Relaxed structures: P-3m1 MgCl2(0001) on R-3m KDyS2(10-14)

12 cells of MgCl2(0001) on 4 of KDyS2(10-14), with [5-1-40] along [3-2-1-1]; the film is strained by +2.6% and −0.5% in the plane and −0.5% along its normal. The learned potential PET-MAD placed the film on the substrate, for up to three pairs of terminations. DFT then relaxed up to 6 Å on each side of the interface, with the rest of the substrate held and the rest of the film rigid, and the same atoms of each slab alone.

The interface (96 Cl, 28 Dy, 28 K, 48 Mg and 56 S atoms), relaxed in r2SCAN+rVV10:
256
Lattice="4.0184 8.6279 0 -12.0551 8.6279 0 0 0 56" pbc="T T F"
K -8.031 5.969 7.363
K -4.013 5.969 7.363
K 0.006 5.969 7.363
S -10.043 8.453 7.358
S -6.025 8.453 7.358
S -2.007 8.453 7.358
S 2.012 8.453 7.358
K -8.031 14.597 7.363
Dy 0 1.564 7.742
S -2.008 3.482 7.71
Dy -8.037 10.192 7.742
Dy -4.018 10.192 7.742
Dy 0 10.192 7.742
S -10.044 12.11 7.71
S -6.026 12.11 7.71
S -2.008 12.11 7.71
S 0.001 1.685 10.388
S -8.036 10.313 10.388
S -4.018 10.313 10.388
S 0.001 10.313 10.388
Dy -2.01 3.602 10.459
K -10.044 7.853 10.46
K -6.026 7.853 10.46
K -2.007 7.853 10.46
K 2.011 7.853 10.46
Dy -10.046 12.23 10.459
Dy -6.028 12.23 10.459
Dy -2.01 12.23 10.459
S -4.019 5.452 10.638
S 0 5.452 10.638
S -8.037 14.08 10.638
S -4.019 14.08 10.638
S -2.009 3.582 13.236
S -10.046 12.21 13.236
S -6.028 12.21 13.236
S -2.009 12.21 13.236
K 0 1.142 13.417
Dy -4.018 5.456 13.417
Dy 0 5.456 13.417
K -8.037 9.77 13.417
K -4.018 9.77 13.417
K 0 9.77 13.417
Dy -8.037 14.084 13.417
Dy -4.018 14.084 13.417
S -10.046 7.329 13.598
S -6.028 7.329 13.598
S -2.009 7.329 13.598
S 2.009 7.329 13.598
S -4.018 5.454 16.17
S 0 5.454 16.17
S -8.037 14.082 16.17
S -4.018 14.082 16.17
K -2.009 3.013 16.351
Dy -10.046 7.327 16.351
Dy -6.028 7.327 16.351
Dy -2.009 7.327 16.351
Dy 2.009 7.327 16.351
K -10.046 11.641 16.351
K -6.028 11.641 16.351
K -2.009 11.641 16.351
S 0 0.573 16.532
S -8.037 9.201 16.532
S -4.018 9.201 16.532
S 0 9.201 16.532
S -10.046 7.325 19.104
S -6.028 7.325 19.104
S -2.009 7.325 19.104
S 2.009 7.325 19.104
Dy 0 0.571 19.285
K -4.018 4.885 19.285
K 0 4.885 19.285
Dy -8.037 9.199 19.285
Dy -4.018 9.199 19.285
Dy 0 9.199 19.285
K -8.037 13.513 19.285
K -4.018 13.513 19.285
S -2.009 2.444 19.465
S -10.046 11.072 19.465
S -6.028 11.072 19.465
S -2.009 11.072 19.465
S -0.001 9.194 22.049
S -0.001 0.562 22.056
S -8.037 9.193 22.059
S -4.014 9.195 22.059
Dy -2.006 2.41 22.233
K -6.021 6.792 22.213
K -2.013 6.786 22.224
K 2.008 6.783 22.207
Dy -10.05 11.034 22.232
Dy -6.026 11.03 22.235
Dy -2.007 11.039 22.229
K -6.026 15.42 22.227
S -4.015 4.316 22.314
S -0.002 4.317 22.317
S -8.034 12.944 22.309
S -4.019 12.949 22.308
Dy -4.012 4.43 24.942
Dy -0.005 4.436 24.95
Dy -8.039 13.062 24.926
Dy -4.011 13.074 24.925
S -2.006 2.523 24.978
S -10.049 11.155 24.972
S -6.023 11.162 24.982
S -2.009 11.165 24.975
K -0.001 8.678 25.248
K 0 0.049 25.342
S -6.01 6.193 25.27
S -2.009 6.178 25.304
S 1.999 6.181 25.27
S -6.029 14.8 25.312
K -8.032 8.684 25.374
K -4.016 8.69 25.38
Cl -3.782 3.376 28.449
Cl -0.693 1.17 28.527
Cl -0.345 4.76 28.465
Cl -3.466 6.991 28.531
Cl -0.067 8.39 28.492
Cl -3.119 10.537 28.549
Cl -6.818 5.499 28.614
Cl -9.76 7.7 28.635
Cl -6.448 9.104 28.579
Cl -9.391 11.266 28.615
Cl -6.096 12.701 28.627
Cl -9.026 14.852 28.624
Mg -2.517 5.047 29.788
Mg 0.866 6.465 29.845
Mg 1.17 10.077 29.831
Mg 0.518 2.88 29.894
Mg -5.545 7.179 29.931
Mg -2.204 8.629 29.898
Mg -1.867 12.226 29.9
Mg -8.546 9.355 30.005
Mg -5.204 10.785 29.954
Mg -8.193 12.948 30.004
Mg -4.866 14.378 29.982
Mg -7.859 16.539 29.986
Cl -1.64 3.139 31.175
Cl -4.601 5.255 31.232
Cl -1.271 6.694 31.18
Cl 2.029 8.18 31.242
Cl -0.933 10.309 31.212
Cl 1.699 4.573 31.279
Cl -7.633 7.435 31.33
Cl -4.298 8.861 31.288
Cl -10.687 9.624 31.322
Cl -7.301 11.021 31.345
Cl -3.953 12.439 31.317
Cl -6.958 14.633 31.358
Cl -0.691 1.227 34.364
Cl -3.704 3.384 34.364
Cl -0.356 4.822 34.364
Cl -6.718 5.541 34.364
Cl -3.369 6.979 34.364
Cl -9.732 7.698 34.364
Cl -0.021 8.417 34.364
Cl -6.383 9.136 34.364
Cl -3.035 10.574 34.364
Cl -9.397 11.293 34.364
Cl -6.048 12.731 34.364
Cl -9.062 14.888 34.364
Mg 0.54 2.908 35.717
Mg -2.474 5.065 35.717
Mg 0.875 6.503 35.717
Mg -5.488 7.222 35.717
Mg -2.139 8.66 35.717
Mg -8.502 9.379 35.717
Mg 1.21 10.098 35.717
Mg -5.153 10.817 35.717
Mg -1.804 12.255 35.717
Mg -8.167 12.974 35.717
Mg -4.818 14.412 35.717
Mg -7.832 16.569 35.717
Cl -1.579 3.151 37.07
Cl 1.769 4.588 37.07
Cl -4.593 5.308 37.07
Cl -1.244 6.745 37.07
Cl -7.607 7.465 37.07
Cl 2.104 8.184 37.07
Cl -4.258 8.902 37.07
Cl -10.621 9.621 37.07
Cl -0.91 10.341 37.07
Cl -7.272 11.059 37.07
Cl -3.924 12.498 37.07
Cl -6.937 14.654 37.07
Cl -0.691 1.227 40.179
Cl -3.704 3.384 40.179
Cl -0.356 4.822 40.179
Cl -6.718 5.541 40.179
Cl -3.369 6.979 40.179
Cl -9.732 7.698 40.179
Cl -0.021 8.417 40.179
Cl -6.383 9.136 40.179
Cl -3.035 10.574 40.179
Cl -9.397 11.293 40.179
Cl -6.048 12.731 40.179
Cl -9.062 14.888 40.179
Mg 0.54 2.908 41.532
Mg -2.474 5.065 41.532
Mg 0.875 6.503 41.532
Mg -5.488 7.222 41.532
Mg -2.139 8.66 41.532
Mg -8.502 9.379 41.532
Mg 1.21 10.098 41.532
Mg -5.153 10.817 41.532
Mg -1.804 12.255 41.532
Mg -8.167 12.974 41.532
Mg -4.818 14.412 41.532
Mg -7.832 16.569 41.532
Cl -1.579 3.151 42.885
Cl 1.769 4.588 42.885
Cl -4.593 5.308 42.885
Cl -1.244 6.745 42.885
Cl -7.607 7.465 42.885
Cl 2.104 8.184 42.885
Cl -4.258 8.902 42.885
Cl -10.621 9.621 42.885
Cl -0.91 10.341 42.885
Cl -7.272 11.059 42.885
Cl -3.924 12.498 42.885
Cl -6.937 14.654 42.885
Cl -0.664 1.245 45.971
Cl -3.678 3.402 45.971
Cl -0.329 4.84 45.971
Cl -6.692 5.559 45.971
Cl -3.343 6.997 45.971
Cl -9.706 7.716 45.971
Cl 0.005 8.435 45.971
Cl -6.357 9.154 45.971
Cl -3.008 10.592 45.971
Cl -9.371 11.311 45.971
Cl -6.022 12.749 45.971
Cl -9.036 14.906 45.971
Mg 0.565 2.927 47.322
Mg -2.449 5.084 47.322
Mg 0.9 6.522 47.322
Mg -5.462 7.241 47.322
Mg -2.114 8.679 47.322
Mg -8.476 9.398 47.322
Mg 1.235 10.117 47.322
Mg -5.128 10.836 47.322
Mg -1.779 12.274 47.322
Mg -8.141 12.993 47.322
Mg -4.793 14.431 47.322
Mg -7.806 16.588 47.322
Cl -1.551 3.17 48.686
Cl 1.797 4.607 48.686
Cl -4.565 5.327 48.686
Cl -1.217 6.764 48.686
Cl -7.579 7.484 48.686
Cl 2.132 8.203 48.686
Cl -4.23 8.921 48.686
Cl -10.593 9.64 48.686
Cl -0.882 10.36 48.686
Cl -7.244 11.079 48.686
Cl -3.896 12.517 48.686
Cl -6.909 14.673 48.686

The strained slab of P-3m1 MgCl2(0001) alone (96 Cl and 48 Mg atoms), relaxed in r2SCAN+rVV10:
144
Lattice="4.0184 8.6279 0 -12.0551 8.6279 0 0 0 33.6" pbc="T T F"
Cl -0.737 1.183 6.745
Cl -3.75 3.341 6.746
Cl -0.405 4.781 6.746
Cl -6.766 5.499 6.747
Cl -3.417 6.938 6.747
Cl -9.779 7.656 6.746
Cl -0.069 8.375 6.743
Cl -6.43 9.094 6.746
Cl -3.081 10.531 6.745
Cl -9.445 11.25 6.747
Cl -6.095 12.69 6.747
Cl -9.11 14.846 6.745
Mg 0.49 2.869 8.107
Mg -2.523 5.025 8.107
Mg 0.825 6.464 8.106
Mg -5.537 7.182 8.107
Mg -2.187 8.62 8.107
Mg -8.55 9.34 8.106
Mg 1.162 10.056 8.106
Mg -5.201 10.777 8.107
Mg -1.852 12.214 8.106
Mg -8.214 12.933 8.107
Mg -4.866 14.373 8.108
Mg -7.879 16.528 8.107
Cl -1.627 3.11 9.458
Cl 1.724 4.548 9.456
Cl -4.638 5.266 9.459
Cl -1.29 6.704 9.458
Cl -7.653 7.425 9.46
Cl 2.061 8.141 9.457
Cl -4.303 8.862 9.457
Cl -10.665 9.582 9.457
Cl -0.953 10.3 9.459
Cl -7.315 11.018 9.46
Cl -3.967 12.456 9.457
Cl -6.982 14.613 9.458
Cl -0.689 1.217 12.536
Cl -3.702 3.374 12.536
Cl -0.354 4.812 12.536
Cl -6.716 5.531 12.536
Cl -3.367 6.969 12.536
Cl -9.73 7.688 12.536
Cl -0.019 8.407 12.536
Cl -6.381 9.126 12.536
Cl -3.033 10.564 12.536
Cl -9.395 11.283 12.536
Cl -6.046 12.721 12.536
Cl -9.06 14.878 12.536
Mg 0.542 2.898 13.888
Mg -2.472 5.055 13.888
Mg 0.877 6.493 13.888
Mg -5.486 7.212 13.888
Mg -2.137 8.65 13.888
Mg -8.499 9.369 13.888
Mg 1.212 10.088 13.888
Mg -5.151 10.807 13.888
Mg -1.802 12.245 13.888
Mg -8.165 12.964 13.888
Mg -4.816 14.402 13.888
Mg -7.83 16.559 13.888
Cl -1.577 3.14 15.241
Cl 1.771 4.578 15.241
Cl -4.591 5.297 15.241
Cl -1.242 6.735 15.241
Cl -7.605 7.454 15.241
Cl 2.106 8.173 15.241
Cl -4.256 8.892 15.241
Cl -10.619 9.611 15.241
Cl -0.908 10.33 15.241
Cl -7.27 11.049 15.241
Cl -3.921 12.487 15.241
Cl -6.935 14.644 15.241
Cl -0.689 1.217 18.351
Cl -3.702 3.374 18.351
Cl -0.354 4.812 18.351
Cl -6.716 5.531 18.351
Cl -3.367 6.969 18.351
Cl -9.73 7.688 18.351
Cl -0.019 8.407 18.351
Cl -6.381 9.126 18.351
Cl -3.033 10.564 18.351
Cl -9.395 11.283 18.351
Cl -6.046 12.721 18.351
Cl -9.06 14.878 18.351
Mg 0.542 2.898 19.703
Mg -2.472 5.055 19.703
Mg 0.877 6.493 19.703
Mg -5.486 7.212 19.703
Mg -2.137 8.65 19.703
Mg -8.499 9.369 19.703
Mg 1.212 10.088 19.703
Mg -5.151 10.807 19.703
Mg -1.802 12.245 19.703
Mg -8.165 12.964 19.703
Mg -4.816 14.402 19.703
Mg -7.83 16.559 19.703
Cl -1.577 3.14 21.056
Cl 1.771 4.578 21.056
Cl -4.591 5.297 21.056
Cl -1.242 6.735 21.056
Cl -7.605 7.454 21.056
Cl 2.106 8.173 21.056
Cl -4.256 8.892 21.056
Cl -10.619 9.611 21.056
Cl -0.908 10.33 21.056
Cl -7.27 11.049 21.056
Cl -3.921 12.487 21.056
Cl -6.935 14.644 21.056
Cl -0.662 1.235 24.142
Cl -3.676 3.392 24.142
Cl -0.327 4.83 24.142
Cl -6.69 5.549 24.142
Cl -3.341 6.987 24.142
Cl -9.703 7.706 24.142
Cl 0.008 8.425 24.142
Cl -6.355 9.144 24.142
Cl -3.006 10.582 24.142
Cl -9.369 11.301 24.142
Cl -6.02 12.739 24.142
Cl -9.034 14.896 24.142
Mg 0.567 2.917 25.493
Mg -2.446 5.074 25.493
Mg 0.902 6.511 25.493
Mg -5.46 7.231 25.493
Mg -2.112 8.668 25.493
Mg -8.474 9.387 25.493
Mg 1.237 10.107 25.493
Mg -5.125 10.825 25.493
Mg -1.777 12.264 25.493
Mg -8.139 12.982 25.493
Mg -4.79 14.421 25.493
Mg -7.804 16.578 25.493
Cl -1.549 3.159 26.857
Cl 1.799 4.597 26.857
Cl -4.563 5.316 26.857
Cl -1.214 6.754 26.857
Cl -7.577 7.473 26.857
Cl 2.134 8.192 26.857
Cl -4.228 8.911 26.857
Cl -10.591 9.63 26.857
Cl -0.88 10.349 26.857
Cl -7.242 11.068 26.857
Cl -3.893 12.506 26.857
Cl -6.907 14.663 26.857
